Relaxed point defects in PtGeSb (Pbca)

Each is one defect in a periodic cell, named by the atoms that it adds and removes. Nearby atoms may have rearranged, and its site needn't be the most stable one. Unless it was free, the lattice is the bulk crystal's, which may come from another functional.

Ge in place of one Pt atom (Ge33Pt31Sb32, charge -2), relaxed in r2SCAN:
96
Lattice="0 -12.9876 0 0 -6.4938 11.6254 -12.9205 -6.4938 0" pbc="T T T"
Ge -11.994 -8.036 0.728
Ge -5.524 -14.546 0.849
Ge -4.177 -4.824 0.849
Ge -10.528 -17.74 0.899
Ge -11.982 -14.553 0.89
Ge -10.642 -11.29 0.858
Ge -4.152 -11.313 0.885
Ge -5.535 -8.068 0.854
Pt -9.685 -15.439 1.315
Pt -12.901 -12.245 1.29
Pt -6.436 -12.248 1.292
Pt -9.737 -9.001 1.278
Pt -3.273 -8.98 1.299
Pt -6.444 -5.768 1.288
Pt -3.279 -2.514 1.258
Ge -12.871 -18.67 1.378
Sb -7.227 -16.249 2.011
Sb -8.913 -12.977 2.032
Sb -7.252 -9.772 2.02
Sb -2.446 -6.509 2.023
Sb -0.762 -3.236 1.966
Sb -2.513 -13.069 2.085
Sb -0.821 -9.674 2.109
Sb -8.927 -6.534 2.067
Sb -10.474 -16.236 3.805
Sb -4.005 -16.24 3.762
Sb -12.166 -12.979 3.807
Sb -5.699 -12.991 3.787
Sb -10.49 -9.728 3.769
Sb -4.031 -9.734 3.789
Sb -5.708 -6.505 3.782
Sb -12.135 -19.483 3.95
Pt -6.482 -15.473 4.506
Pt -0.048 -15.466 4.45
Pt -9.68 -12.213 4.53
Pt -3.242 -12.212 4.547
Pt -6.501 -8.981 4.521
Pt -0.032 -8.989 4.545
Pt -3.211 -5.734 4.511
Pt -9.664 -18.703 4.582
Ge -7.396 -17.777 4.939
Ge -8.746 -14.538 4.926
Ge -2.299 -14.544 4.92
Ge -7.411 -11.286 4.936
Ge -8.761 -8.051 4.942
Ge -2.298 -8.057 4.917
Ge -0.946 -4.766 4.944
Ge -0.966 -11.283 4.968
Ge -11.99 -21.18 6.667
Ge -10.63 -17.908 6.732
Ge -4.162 -17.915 6.679
Ge -11.958 -14.674 6.662
Ge -5.511 -14.68 6.681
Ge -10.638 -11.419 6.696
Ge -4.179 -11.426 6.712
Ge -5.529 -8.187 6.688
Pt -9.714 -20.234 7.124
Pt -12.894 -16.974 7.115
Pt -6.422 -16.981 7.097
Pt -3.245 -13.751 7.098
Pt -9.7 -13.731 7.099
Pt -12.888 -10.499 7.142
Pt -6.44 -10.496 7.109
Pt -3.259 -7.256 7.071
Sb -0.777 -6.497 7.737
Sb -7.223 -19.461 7.834
Sb -8.9 -16.221 7.836
Sb -2.438 -16.242 7.844
Sb -7.218 -12.979 7.827
Sb -0.755 -12.983 7.823
Sb -8.915 -9.735 7.831
Sb -2.45 -9.738 7.828
Sb -10.465 -19.474 9.616
Sb -3.99 -19.464 9.584
Sb -12.124 -16.27 9.567
Sb -5.66 -16.211 9.604
Sb -10.479 -12.982 9.603
Sb -3.999 -12.976 9.602
Sb -5.687 -9.715 9.604
Sb -12.164 -22.745 9.659
Pt -0.024 -7.325 10.137
Pt -9.654 -23.466 10.328
Pt -6.475 -20.208 10.322
Pt -9.649 -16.994 10.318
Pt -3.175 -17.008 10.333
Pt -6.484 -13.718 10.326
Pt -0.026 -13.74 10.345
Pt -3.205 -10.492 10.318
Ge -0.922 -18.042 10.727
Ge -0.934 -11.429 10.744
Ge -2.268 -8.186 10.722
Ge -8.737 -21.166 10.763
Ge -7.385 -17.905 10.761
Ge -8.749 -14.678 10.755
Ge -2.286 -14.692 10.76
Ge -7.402 -11.422 10.761

Ge in place of one Pt atom (Ge33Pt31Sb32, charge +1, atomic moments summing to 0.7 μB), relaxed in r2SCAN:
96
Lattice="0 -12.9876 0 0 -6.4938 11.6254 -12.9205 -6.4938 0" pbc="T T T"
Ge -11.964 -8.218 0.803
Ge -4.188 -4.823 0.846
Ge -10.518 -17.791 0.854
Ge -11.98 -14.555 0.872
Ge -5.54 -14.562 0.851
Ge -10.63 -11.327 0.865
Ge -4.173 -11.292 0.853
Ge -5.538 -8.058 0.854
Ge -12.906 -18.735 1.232
Pt -9.712 -15.489 1.31
Pt -12.904 -12.259 1.297
Pt -6.434 -12.261 1.292
Pt -9.704 -9.041 1.294
Pt -3.282 -8.982 1.284
Pt -6.452 -5.763 1.284
Pt -3.288 -2.524 1.276
Sb -7.237 -16.264 2.026
Sb -2.533 -13.056 2.033
Sb -8.906 -13.014 2.036
Sb -7.228 -9.786 2.028
Sb -2.464 -6.516 2.024
Sb -0.804 -3.298 2.026
Sb -0.826 -9.662 2.073
Sb -8.917 -6.554 2.063
Sb -10.473 -16.239 3.807
Sb -4.011 -16.236 3.786
Sb -12.159 -12.994 3.807
Sb -5.696 -12.998 3.792
Sb -10.467 -9.756 3.792
Sb -4.011 -9.734 3.785
Sb -5.711 -6.504 3.781
Sb -12.11 -19.545 3.896
Pt -6.482 -15.48 4.521
Pt -0.042 -15.503 4.492
Pt -9.672 -12.232 4.535
Pt -3.206 -12.225 4.516
Pt -6.483 -8.986 4.521
Pt -3.221 -5.734 4.519
Pt -9.664 -18.719 4.566
Pt -0.031 -8.975 4.555
Ge -7.402 -17.782 4.939
Ge -2.287 -14.554 4.938
Ge -8.742 -14.547 4.94
Ge -7.407 -11.291 4.93
Ge -0.932 -11.297 4.925
Ge -8.74 -8.057 4.945
Ge -2.299 -8.048 4.935
Ge -0.951 -4.802 4.95
Ge -11.978 -21.169 6.677
Ge -10.631 -17.918 6.715
Ge -4.178 -17.911 6.68
Ge -11.964 -14.668 6.711
Ge -5.508 -14.668 6.681
Ge -10.637 -11.424 6.694
Ge -4.173 -11.416 6.677
Ge -5.514 -8.179 6.685
Pt -9.699 -20.236 7.117
Pt -12.893 -16.975 7.111
Pt -6.432 -16.971 7.095
Pt -9.703 -13.733 7.11
Pt -3.244 -13.725 7.09
Pt -12.89 -10.493 7.123
Pt -6.432 -10.487 7.093
Pt -3.25 -7.241 7.103
Sb -7.213 -19.456 7.83
Sb -8.91 -16.225 7.839
Sb -2.46 -16.219 7.812
Sb -7.215 -12.968 7.826
Sb -0.754 -12.968 7.826
Sb -8.904 -9.737 7.824
Sb -2.453 -9.733 7.831
Sb -0.774 -6.463 7.832
Sb -12.121 -22.671 9.6
Sb -10.458 -19.454 9.613
Sb -4.012 -19.447 9.598
Sb -12.141 -16.227 9.616
Sb -5.696 -16.197 9.593
Sb -10.446 -12.964 9.621
Sb -4.002 -12.959 9.592
Sb -5.688 -9.706 9.591
Pt -9.648 -23.457 10.316
Pt -6.48 -20.209 10.323
Pt -9.654 -16.975 10.331
Pt -3.223 -16.956 10.301
Pt -6.48 -13.713 10.322
Pt -0.023 -13.714 10.337
Pt -3.208 -10.476 10.322
Pt -0.016 -7.225 10.342
Ge -0.97 -17.881 10.576
Ge -8.738 -21.158 10.768
Ge -7.394 -17.913 10.763
Ge -8.731 -14.678 10.769
Ge -2.295 -14.657 10.753
Ge -7.391 -11.412 10.751
Ge -0.951 -11.425 10.767
Ge -2.296 -8.171 10.758

Ge in place of one Pt atom (Ge33Pt31Sb32, charge -1, atomic moments summing to 0.7 μB), relaxed in r2SCAN:
96
Lattice="0 -12.9876 0 0 -6.4938 11.6254 -12.9205 -6.4938 0" pbc="T T T"
Ge -11.986 -8.105 0.735
Ge -4.183 -4.825 0.845
Ge -10.527 -17.767 0.868
Ge -11.985 -14.563 0.89
Ge -5.53 -14.555 0.851
Ge -10.64 -11.31 0.862
Ge -4.166 -11.298 0.862
Ge -5.534 -8.066 0.852
Ge -12.901 -18.679 1.322
Pt -9.7 -15.469 1.319
Pt -12.903 -12.259 1.297
Pt -6.435 -12.255 1.294
Pt -9.731 -9.019 1.281
Pt -3.275 -8.982 1.294
Pt -6.448 -5.77 1.289
Pt -3.277 -2.519 1.263
Sb -7.228 -16.259 2.022
Sb -8.913 -12.996 2.032
Sb -7.246 -9.776 2.023
Sb -2.457 -6.511 2.023
Sb -0.771 -3.259 1.981
Sb -2.529 -13.055 2.056
Sb -0.822 -9.675 2.114
Sb -8.93 -6.544 2.066
Sb -10.479 -16.235 3.813
Sb -4.008 -16.233 3.77
Sb -12.164 -12.981 3.816
Sb -5.7 -12.993 3.794
Sb -10.484 -9.737 3.776
Sb -4.021 -9.731 3.787
Sb -5.704 -6.502 3.782
Sb -12.127 -19.495 3.941
Pt -6.481 -15.476 4.516
Pt -0.047 -15.473 4.452
Pt -9.676 -12.218 4.531
Pt -3.225 -12.215 4.533
Pt -6.492 -8.979 4.521
Pt -3.211 -5.727 4.512
Pt -9.664 -18.707 4.58
Pt -0.036 -8.977 4.559
Ge -7.397 -17.781 4.941
Ge -8.746 -14.542 4.93
Ge -2.293 -14.545 4.924
Ge -7.409 -11.284 4.933
Ge -8.754 -8.053 4.945
Ge -2.302 -8.049 4.925
Ge -0.942 -4.769 4.947
Ge -0.95 -11.287 4.965
Ge -11.984 -21.174 6.664
Ge -10.629 -17.912 6.731
Ge -4.169 -17.909 6.679
Ge -11.956 -14.67 6.686
Ge -5.507 -14.673 6.684
Ge -10.639 -11.419 6.693
Ge -4.176 -11.42 6.696
Ge -5.521 -8.181 6.689
Pt -9.705 -20.234 7.125
Pt -12.891 -16.97 7.124
Pt -6.425 -16.973 7.095
Pt -9.695 -13.728 7.102
Pt -3.242 -13.736 7.093
Pt -12.886 -10.493 7.139
Pt -6.435 -10.488 7.103
Pt -3.254 -7.243 7.084
Sb -7.217 -19.456 7.836
Sb -8.904 -16.221 7.838
Sb -2.446 -16.23 7.828
Sb -7.212 -12.97 7.827
Sb -0.75 -12.978 7.827
Sb -8.912 -9.737 7.827
Sb -2.452 -9.733 7.829
Sb -0.771 -6.477 7.765
Sb -12.149 -22.72 9.638
Sb -10.465 -19.475 9.618
Sb -4.001 -19.458 9.587
Sb -12.125 -16.263 9.596
Sb -5.669 -16.208 9.599
Sb -10.467 -12.978 9.602
Sb -4.004 -12.975 9.597
Sb -5.686 -9.713 9.599
Pt -0.025 -7.296 10.186
Pt -9.65 -23.467 10.321
Pt -6.477 -20.21 10.325
Pt -9.649 -16.995 10.325
Pt -3.189 -16.99 10.313
Pt -6.485 -13.72 10.326
Pt -0.026 -13.737 10.349
Pt -3.207 -10.492 10.318
Ge -0.937 -17.988 10.671
Ge -2.281 -8.186 10.726
Ge -8.739 -21.167 10.768
Ge -7.385 -17.91 10.762
Ge -8.745 -14.682 10.757
Ge -2.29 -14.684 10.758
Ge -7.395 -11.421 10.756
Ge -0.94 -11.435 10.755

Sb in place of one Pt atom (Ge32Pt31Sb33, charge +1), relaxed in r2SCAN:
96
Lattice="0 -12.9876 0 0 -6.4938 11.6254 -12.9205 -6.4938 0" pbc="T T T"
Ge -11.962 -8.291 0.715
Ge -5.55 -14.567 0.846
Ge -4.201 -11.264 0.829
Ge -5.543 -8.06 0.849
Ge -4.192 -4.83 0.841
Ge -10.399 -17.785 0.854
Ge -11.976 -14.56 0.885
Ge -10.629 -11.341 0.867
Sb -12.912 -18.735 1.255
Pt -9.7 -15.48 1.321
Pt -12.906 -12.267 1.301
Pt -6.441 -12.26 1.29
Pt -9.702 -9.054 1.286
Pt -3.291 -8.975 1.288
Pt -6.451 -5.769 1.287
Pt -3.29 -2.531 1.262
Sb -7.228 -16.268 2.033
Sb -8.906 -13.011 2.046
Sb -7.227 -9.788 2.035
Sb -2.466 -6.511 2.026
Sb -0.803 -3.3 2.004
Sb -2.656 -13.069 2.052
Sb -0.842 -9.594 2.133
Sb -8.902 -6.584 2.092
Sb -10.48 -16.235 3.821
Sb -4.011 -16.239 3.781
Sb -12.159 -12.982 3.821
Sb -5.705 -12.992 3.8
Sb -10.476 -9.745 3.784
Sb -4.02 -9.728 3.787
Sb -5.705 -6.504 3.783
Sb -12.113 -19.52 4.038
Pt -6.479 -15.477 4.521
Pt -0.049 -15.495 4.453
Pt -9.673 -12.221 4.538
Pt -3.212 -12.209 4.532
Pt -6.486 -8.979 4.526
Pt -3.217 -5.73 4.514
Pt -9.653 -18.707 4.591
Pt -0.039 -8.964 4.581
Ge -7.391 -17.78 4.941
Ge -8.743 -14.545 4.938
Ge -2.288 -14.55 4.926
Ge -7.411 -11.28 4.935
Ge -2.31 -8.045 4.939
Ge -0.947 -4.784 4.948
Ge -0.944 -11.279 4.971
Ge -8.744 -8.056 4.956
Ge -11.98 -21.164 6.67
Ge -10.625 -17.908 6.739
Ge -4.177 -17.906 6.675
Ge -11.952 -14.66 6.715
Ge -5.504 -14.662 6.68
Ge -10.635 -11.415 6.694
Ge -4.172 -11.408 6.689
Ge -5.518 -8.172 6.688
Pt -9.697 -20.232 7.13
Pt -12.891 -16.958 7.135
Pt -6.427 -16.964 7.095
Pt -9.693 -13.724 7.108
Pt -3.24 -13.719 7.084
Pt -12.884 -10.485 7.123
Pt -6.43 -10.482 7.098
Pt -3.254 -7.232 7.098
Sb -7.214 -19.448 7.834
Sb -8.901 -16.216 7.844
Sb -2.458 -16.21 7.797
Sb -7.21 -12.963 7.823
Sb -0.749 -12.965 7.831
Sb -8.899 -9.733 7.82
Sb -2.455 -9.722 7.837
Sb -0.779 -6.453 7.791
Sb -12.112 -22.677 9.599
Sb -10.46 -19.469 9.619
Sb -4.014 -19.451 9.59
Sb -12.129 -16.269 9.621
Sb -5.694 -16.197 9.591
Sb -10.445 -12.977 9.604
Sb -4.001 -12.969 9.588
Sb -5.686 -9.708 9.59
Pt -9.635 -23.463 10.305
Pt -6.478 -20.212 10.323
Pt -9.647 -16.994 10.33
Pt -3.224 -16.963 10.279
Pt -6.482 -13.716 10.32
Pt -0.025 -13.731 10.347
Pt -3.214 -10.487 10.321
Pt -0.016 -7.274 10.255
Ge -0.973 -17.918 10.464
Ge -7.38 -11.418 10.746
Ge -2.296 -8.188 10.729
Ge -8.734 -21.159 10.768
Ge -7.389 -17.917 10.757
Ge -8.732 -14.686 10.761
Ge -2.298 -14.67 10.755
Ge -0.957 -11.445 10.767

Sb in place of one Pt atom (Ge32Pt31Sb33, charge +3), relaxed in r2SCAN:
96
Lattice="0 -12.9876 0 0 -6.4938 11.6254 -12.9205 -6.4938 0" pbc="T T T"
Ge -11.95 -8.39 0.697
Ge -5.553 -14.566 0.841
Ge -11.942 -14.53 0.846
Ge -4.209 -11.272 0.822
Ge -4.199 -4.824 0.838
Ge -10.378 -17.788 0.862
Ge -10.617 -11.344 0.862
Ge -5.544 -8.056 0.852
Sb -12.897 -18.756 1.307
Pt -9.693 -15.474 1.313
Pt -12.905 -12.257 1.292
Pt -6.446 -12.259 1.289
Pt -9.683 -9.052 1.29
Pt -3.293 -8.99 1.277
Pt -6.448 -5.766 1.288
Pt -3.297 -2.534 1.279
Sb -7.227 -16.267 2.033
Sb -8.901 -13.011 2.049
Sb -7.218 -9.79 2.034
Sb -2.473 -6.509 2.021
Sb -0.823 -3.31 2.039
Sb -2.67 -13.073 2.055
Sb -0.837 -9.534 2.092
Sb -8.883 -6.588 2.093
Sb -10.457 -16.232 3.811
Sb -4.021 -16.241 3.791
Sb -12.151 -12.993 3.801
Sb -5.718 -12.999 3.796
Sb -10.46 -9.76 3.79
Sb -4.02 -9.739 3.784
Sb -5.708 -6.508 3.783
Sb -12.113 -19.548 4.045
Pt -6.484 -15.479 4.524
Pt -9.671 -12.232 4.542
Pt -3.223 -12.227 4.531
Pt -6.485 -8.988 4.524
Pt -3.223 -5.737 4.517
Pt -0.045 -2.54 4.502
Pt -9.656 -18.713 4.575
Pt -0.029 -8.975 4.56
Ge -7.397 -17.781 4.938
Ge -2.298 -14.566 4.947
Ge -8.736 -14.543 4.947
Ge -7.415 -11.286 4.943
Ge -8.738 -8.061 4.95
Ge -2.311 -8.053 4.939
Ge -0.97 -11.285 4.957
Ge -0.956 -4.82 4.952
Ge -11.974 -21.172 6.702
Ge -10.625 -17.908 6.728
Ge -4.185 -17.913 6.676
Ge -11.944 -14.672 6.707
Ge -5.51 -14.665 6.682
Ge -10.638 -11.422 6.696
Ge -4.179 -11.413 6.691
Ge -5.515 -8.177 6.684
Pt -9.694 -20.235 7.115
Pt -12.899 -16.968 7.111
Pt -6.435 -16.967 7.092
Pt -9.698 -13.729 7.113
Pt -3.249 -13.72 7.091
Pt -12.896 -10.486 7.116
Pt -6.433 -10.48 7.095
Pt -3.254 -7.242 7.102
Sb -7.211 -19.451 7.827
Sb -8.9 -16.215 7.842
Sb -2.473 -16.209 7.794
Sb -7.213 -12.962 7.828
Sb -0.762 -12.966 7.828
Sb -8.902 -9.735 7.819
Sb -2.462 -9.729 7.838
Sb -0.777 -6.47 7.806
Sb -12.093 -22.646 9.584
Sb -10.451 -19.448 9.609
Sb -4.018 -19.449 9.592
Sb -12.14 -16.243 9.601
Sb -5.706 -16.191 9.583
Sb -10.435 -12.965 9.619
Sb -3.999 -12.952 9.592
Sb -5.685 -9.701 9.588
Pt -9.634 -23.454 10.308
Pt -6.478 -20.205 10.318
Pt -9.649 -16.973 10.328
Pt -3.236 -16.949 10.285
Pt -6.474 -13.711 10.319
Pt -0.019 -13.708 10.332
Pt -3.208 -10.47 10.326
Pt -0.013 -7.218 10.348
Ge -0.986 -17.875 10.404
Ge -2.294 -14.655 10.746
Ge -7.378 -11.412 10.748
Ge -8.727 -21.153 10.763
Ge -7.395 -17.913 10.757
Ge -8.718 -14.676 10.764
Ge -0.957 -11.423 10.769
Ge -2.302 -8.17 10.761

Sb in place of one Pt atom (Ge32Pt31Sb33, charge -1), relaxed in r2SCAN:
96
Lattice="0 -12.9876 0 0 -6.4938 11.6254 -12.9205 -6.4938 0" pbc="T T T"
Ge -11.978 -8.158 0.677
Ge -5.534 -14.55 0.845
Ge -5.542 -8.065 0.85
Ge -4.186 -4.828 0.84
Ge -10.409 -17.741 0.889
Ge -11.962 -14.542 0.882
Ge -10.64 -11.306 0.856
Ge -4.182 -11.292 0.858
Pt -9.672 -15.431 1.32
Pt -12.904 -12.249 1.293
Pt -6.446 -12.245 1.291
Pt -9.721 -9.023 1.279
Pt -3.291 -8.978 1.29
Pt -6.441 -5.772 1.292
Pt -3.288 -2.528 1.255
Sb -12.872 -18.692 1.406
Sb -7.219 -16.25 2.019
Sb -8.912 -12.975 2.039
Sb -7.243 -9.774 2.027
Sb -2.458 -6.506 2.02
Sb -0.774 -3.252 1.973
Sb -2.633 -13.085 2.1
Sb -0.845 -9.574 2.124
Sb -8.904 -6.566 2.087
Sb -10.475 -16.235 3.81
Sb -4.014 -16.244 3.763
Sb -12.159 -12.978 3.811
Sb -5.713 -12.989 3.793
Sb -10.491 -9.731 3.769
Sb -4.035 -9.734 3.787
Sb -5.702 -6.507 3.785
Sb -12.13 -19.498 4.089
Pt -6.482 -15.472 4.513
Pt -0.052 -15.484 4.451
Pt -9.679 -12.211 4.533
Pt -6.498 -8.981 4.524
Pt -3.211 -5.734 4.508
Pt -9.653 -18.7 4.592
Pt -3.252 -12.208 4.561
Pt -0.038 -8.985 4.556
Ge -7.389 -17.777 4.938
Ge -2.304 -14.551 4.92
Ge -8.748 -14.538 4.924
Ge -7.415 -11.28 4.945
Ge -8.757 -8.057 4.95
Ge -2.308 -8.056 4.926
Ge -0.947 -4.777 4.941
Ge -0.988 -11.267 4.986
Ge -11.98 -21.179 6.686
Ge -10.622 -17.899 6.744
Ge -4.168 -17.913 6.675
Ge -11.948 -14.675 6.665
Ge -5.509 -14.673 6.682
Ge -10.637 -11.414 6.693
Ge -4.179 -11.42 6.724
Ge -5.524 -8.184 6.69
Pt -9.703 -20.226 7.129
Pt -12.892 -16.966 7.119
Pt -6.424 -16.973 7.094
Pt -9.695 -13.725 7.098
Pt -3.243 -13.745 7.095
Pt -12.889 -10.492 7.132
Pt -6.437 -10.49 7.111
Pt -3.26 -7.249 7.076
Sb -0.774 -6.492 7.724
Sb -7.215 -19.455 7.834
Sb -8.895 -16.21 7.841
Sb -2.445 -16.235 7.824
Sb -7.216 -12.971 7.826
Sb -0.753 -12.978 7.825
Sb -8.91 -9.732 7.82
Sb -2.45 -9.73 7.834
Sb -12.14 -22.729 9.644
Sb -10.463 -19.475 9.616
Sb -3.997 -19.464 9.581
Sb -12.122 -16.283 9.566
Sb -5.668 -16.207 9.597
Sb -10.478 -12.985 9.598
Sb -4.002 -12.975 9.599
Sb -5.681 -9.709 9.601
Pt -0.024 -7.334 10.124
Pt -9.634 -23.466 10.313
Pt -6.474 -20.205 10.321
Pt -9.648 -16.999 10.317
Pt -3.188 -17 10.309
Pt -6.486 -13.721 10.323
Pt -0.026 -13.741 10.345
Pt -3.205 -10.493 10.318
Ge -0.94 -18.026 10.604
Ge -0.937 -11.435 10.747
Ge -2.273 -8.189 10.719
Ge -8.732 -21.163 10.76
Ge -7.387 -17.907 10.757
Ge -8.748 -14.68 10.754
Ge -2.29 -14.691 10.754
Ge -7.387 -11.421 10.756

Sb in place of one Pt atom (Ge32Pt31Sb33, charge +2, atomic moments summing to 0.7 μB), relaxed in r2SCAN:
96
Lattice="0 -12.9876 0 0 -6.4938 11.6254 -12.9205 -6.4938 0" pbc="T T T"
Ge -11.955 -8.336 0.709
Ge -5.55 -14.567 0.844
Ge -4.205 -11.27 0.825
Ge -4.198 -4.827 0.838
Ge -10.389 -17.788 0.855
Ge -11.957 -14.546 0.865
Ge -10.624 -11.343 0.864
Ge -5.541 -8.059 0.851
Sb -12.901 -18.757 1.286
Pt -9.695 -15.479 1.315
Pt -12.906 -12.263 1.298
Pt -6.443 -12.26 1.29
Pt -9.691 -9.055 1.286
Pt -3.29 -8.985 1.281
Pt -6.451 -5.77 1.289
Pt -3.293 -2.535 1.27
Sb -7.225 -16.268 2.035
Sb -8.904 -13.012 2.046
Sb -7.221 -9.789 2.035
Sb -2.473 -6.511 2.021
Sb -0.81 -3.304 2.023
Sb -2.664 -13.074 2.053
Sb -0.836 -9.564 2.112
Sb -8.895 -6.587 2.092
Sb -10.471 -16.232 3.813
Sb -4.021 -16.24 3.785
Sb -12.156 -12.99 3.811
Sb -5.713 -12.996 3.799
Sb -10.468 -9.751 3.785
Sb -4.022 -9.733 3.784
Sb -5.707 -6.505 3.784
Sb -12.115 -19.534 4.051
Pt -6.484 -15.477 4.525
Pt -0.046 -15.513 4.483
Pt -9.673 -12.226 4.538
Pt -3.218 -12.218 4.53
Pt -6.486 -8.984 4.527
Pt -3.22 -5.732 4.515
Pt -9.655 -18.708 4.582
Pt -0.035 -8.97 4.572
Ge -7.394 -17.78 4.941
Ge -2.294 -14.559 4.934
Ge -8.742 -14.544 4.94
Ge -7.415 -11.283 4.94
Ge -2.311 -8.048 4.937
Ge -0.951 -4.804 4.95
Ge -0.959 -11.281 4.967
Ge -8.742 -8.057 4.951
Ge -11.973 -21.165 6.691
Ge -10.624 -17.905 6.733
Ge -4.181 -17.908 6.675
Ge -11.946 -14.665 6.711
Ge -5.506 -14.663 6.682
Ge -10.637 -11.417 6.693
Ge -4.176 -11.41 6.689
Ge -5.514 -8.174 6.688
Pt -9.692 -20.229 7.121
Pt -12.895 -16.961 7.126
Pt -6.431 -16.964 7.094
Pt -9.694 -13.724 7.109
Pt -3.243 -13.719 7.085
Pt -12.89 -10.482 7.119
Pt -6.432 -10.479 7.097
Pt -3.253 -7.234 7.098
Sb -7.21 -19.448 7.832
Sb -8.901 -16.213 7.843
Sb -2.466 -16.209 7.796
Sb -7.209 -12.961 7.827
Sb -0.755 -12.965 7.831
Sb -8.902 -9.731 7.817
Sb -2.461 -9.723 7.837
Sb -0.775 -6.46 7.795
Sb -12.103 -22.664 9.593
Sb -10.455 -19.459 9.613
Sb -4.018 -19.45 9.589
Sb -12.132 -16.256 9.612
Sb -5.699 -16.194 9.588
Sb -10.444 -12.972 9.609
Sb -4.002 -12.961 9.588
Sb -5.685 -9.705 9.59
Pt -9.634 -23.46 10.304
Pt -6.478 -20.209 10.322
Pt -9.647 -16.984 10.328
Pt -3.229 -16.958 10.282
Pt -6.478 -13.714 10.321
Pt -0.021 -13.719 10.341
Pt -3.211 -10.481 10.323
Pt -0.016 -7.249 10.298
Ge -0.979 -17.9 10.443
Ge -2.295 -14.663 10.749
Ge -7.378 -11.415 10.749
Ge -2.302 -8.18 10.744
Ge -8.731 -21.157 10.763
Ge -7.391 -17.915 10.758
Ge -8.726 -14.681 10.761
Ge -0.956 -11.434 10.768

Sb in place of one Pt atom (Ge32Pt31Sb33, charge +4, atomic moments summing to 0.6 μB), relaxed in r2SCAN:
96
Lattice="0 -12.9876 0 0 -6.4938 11.6254 -12.9205 -6.4938 0" pbc="T T T"
Ge -11.948 -8.393 0.701
Ge -5.554 -14.572 0.837
Ge -11.934 -14.522 0.841
Ge -4.227 -11.257 0.809
Ge -4.202 -4.821 0.837
Ge -10.364 -17.78 0.857
Ge -10.621 -11.347 0.857
Ge -5.541 -8.055 0.851
Sb -12.895 -18.751 1.296
Pt -9.695 -15.472 1.31
Pt -12.907 -12.258 1.294
Pt -6.448 -12.262 1.285
Pt -9.681 -9.051 1.289
Pt -3.292 -8.994 1.282
Pt -6.45 -5.766 1.291
Pt -3.292 -2.533 1.283
Sb -7.227 -16.272 2.037
Sb -8.904 -13.009 2.046
Sb -7.214 -9.788 2.031
Sb -2.479 -6.506 2.021
Sb -0.822 -3.312 2.047
Sb -2.714 -13.069 2.064
Sb -0.836 -9.523 2.1
Sb -8.881 -6.597 2.082
Sb -10.453 -16.228 3.809
Sb -4.021 -16.245 3.794
Sb -12.15 -12.997 3.799
Sb -5.725 -13.003 3.797
Sb -10.46 -9.762 3.792
Sb -4.014 -9.738 3.79
Sb -5.708 -6.51 3.788
Sb -12.122 -19.548 4.053
Pt -6.483 -15.482 4.527
Pt -0.044 -15.521 4.515
Pt -9.669 -12.238 4.539
Pt -3.228 -12.228 4.537
Pt -6.482 -8.991 4.523
Pt -3.224 -5.742 4.519
Pt -9.656 -18.722 4.553
Pt -0.03 -8.973 4.564
Ge -7.401 -17.78 4.939
Ge -7.416 -11.287 4.945
Ge -0.96 -4.823 4.946
Ge -2.302 -14.569 4.953
Ge -8.732 -14.545 4.951
Ge -0.985 -11.277 4.959
Ge -8.736 -8.068 4.952
Ge -2.31 -8.054 4.951
Ge -11.971 -21.176 6.718
Ge -10.617 -17.909 6.712
Ge -4.187 -17.919 6.677
Ge -11.94 -14.674 6.711
Ge -5.508 -14.666 6.683
Ge -10.638 -11.426 6.693
Ge -4.181 -11.412 6.697
Ge -5.514 -8.179 6.686
Pt -9.694 -20.232 7.107
Pt -12.893 -16.975 7.104
Pt -6.435 -16.971 7.094
Pt -9.696 -13.731 7.113
Pt -3.248 -13.719 7.095
Pt -12.899 -10.489 7.107
Pt -6.433 -10.481 7.095
Pt -3.254 -7.244 7.109
Sb -7.213 -19.456 7.828
Sb -8.898 -16.216 7.842
Sb -2.477 -16.209 7.795
Sb -7.211 -12.961 7.828
Sb -0.763 -12.967 7.836
Sb -8.901 -9.735 7.814
Sb -2.456 -9.731 7.841
Sb -0.776 -6.472 7.808
Sb -12.088 -22.64 9.575
Sb -4.016 -19.45 9.597
Sb -10.448 -19.445 9.604
Sb -12.139 -16.247 9.593
Sb -5.708 -16.184 9.58
Sb -10.427 -12.962 9.618
Sb -3.998 -12.946 9.596
Sb -5.682 -9.701 9.588
Pt -9.633 -23.449 10.304
Pt -6.478 -20.205 10.319
Pt -9.65 -16.97 10.329
Pt -3.237 -16.948 10.287
Pt -6.471 -13.708 10.32
Pt -0.018 -13.708 10.333
Pt -3.205 -10.466 10.33
Pt -0.004 -7.216 10.349
Ge -0.985 -17.868 10.382
Ge -2.295 -14.652 10.748
Ge -7.378 -11.411 10.746
Ge -8.727 -21.149 10.76
Ge -7.394 -17.913 10.753
Ge -8.715 -14.674 10.762
Ge -0.959 -11.425 10.773
Ge -2.295 -8.169 10.764
